Relaxed crystal structures

VW (Pm-3m), relaxed in r2SCAN:
{"group": "Pm-3m", "cell": {"a": 3.066}, "sites": [["V", "1a", 0, 0, 0], ["W", "1b", 0.5, 0.5, 0.5]]}

V2W2Re (I4/mmm), relaxed in r2SCAN:
{"group": "I4/mmm", "cell": {"a": 3.072, "c": 15.35}, "sites": [["Re", "2a", 0, 0, 0], ["V", "4e", 0, 0, 0.4031], ["W", "4e", 0, 0, 0.1984]]}

Ta2W2Re (I4/mmm), relaxed in r2SCAN:
{"group": "I4/mmm", "cell": {"a": 3.192, "c": 16.081}, "sites": [["Re", "2a", 0, 0, 0], ["Ta", "4e", 0, 0, 0.4016], ["W", "4e", 0, 0, 0.2029]]}

Ta2W2Re (I4/mmm), relaxed in PBEsol:
{"group": "I4/mmm", "cell": {"a": 3.176, "c": 15.996}, "sites": [["Re", "2a", 0, 0, 0], ["Ta", "4e", 0, 0, 0.4015], ["W", "4e", 0, 0, 0.2026]]}

W4Cr (I4/mmm), relaxed in r2SCAN:
{"group": "I4/mmm", "cell": {"a": 3.113, "c": 15.544}, "sites": [["Cr", "2a", 0, 0, 0], ["W", "4e", 0, 0, 0.4048], ["W", "4e", 0, 0, 0.1984]]}

V2W2Ru (I4/mmm), relaxed in r2SCAN:
{"group": "I4/mmm", "cell": {"a": 3.061, "c": 15.312}, "sites": [["Ru", "2a", 0, 0, 0], ["V", "4e", 0, 0, 0.4025], ["W", "4e", 0, 0, 0.1975]]}

W4Re (I4/mmm), relaxed in PBEsol:
{"group": "I4/mmm", "cell": {"a": 3.137, "c": 15.728}, "sites": [["Re", "2a", 0, 0, 0], ["W", "4e", 0, 0, 0.4001], ["W", "4e", 0, 0, 0.2]]}

W2Mo2Re (I4/mmm), relaxed in PBEsol:
{"group": "I4/mmm", "cell": {"a": 3.127, "c": 15.683}, "sites": [["Re", "2a", 0, 0, 0], ["Mo", "4e", 0, 0, 0.4002], ["W", "4e", 0, 0, 0.1998]]}

V2W2Os (I4/mmm), relaxed in PBEsol:
{"group": "I4/mmm", "cell": {"a": 3.049, "c": 15.248}, "sites": [["Os", "2a", 0, 0, 0], ["V", "4e", 0, 0, 0.4022], ["W", "4e", 0, 0, 0.1976]]}

W9Re (P4/mmm), relaxed in r2SCAN:
{"group": "P4/mmm", "cell": {"a": 3.16, "c": 15.821}, "sites": [["W", "1d", 0.5, 0.5, 0.5], ["W", "2g", 0, 0, 0.199], ["W", "2g", 0, 0, 0.3997], ["W", "2h", 0.5, 0.5, 0.0998], ["W", "2h", 0.5, 0.5, 0.2994], ["Re", "1a", 0, 0, 0]]}

W9Re (P-1), relaxed in r2SCAN:
{"group": "P-1", "cell": {"a": 5.241, "b": 5.241, "c": 6.326, "alpha": 107.54, "beta": 72.43, "gamma": 95.21}, "sites": [["Re", "1a", 0, 0, 0], ["W", "1b", 0, 0, 0.5], ["W", "2i", 0.2004, 0.4001, 0.2999], ["W", "2i", 0.4002, 0.801, 0.6003], ["W", "2i", 0.599, 0.1997, 0.9003], ["W", "2i", 0.8015, 0.5988, 0.1992]]}

W9Re (R-3m), relaxed in r2SCAN:
{"group": "R-3m", "cell": {"a": 4.47, "c": 27.382}, "sites": [["Re", "3a", 0, 0, 0], ["W", "3b", 0, 0, 0.5], ["W", "6c", 0, 0, 0.0998], ["W", "6c", 0, 0, 0.2004], ["W", "6c", 0, 0, 0.3001], ["W", "6c", 0, 0, 0.3994]]}
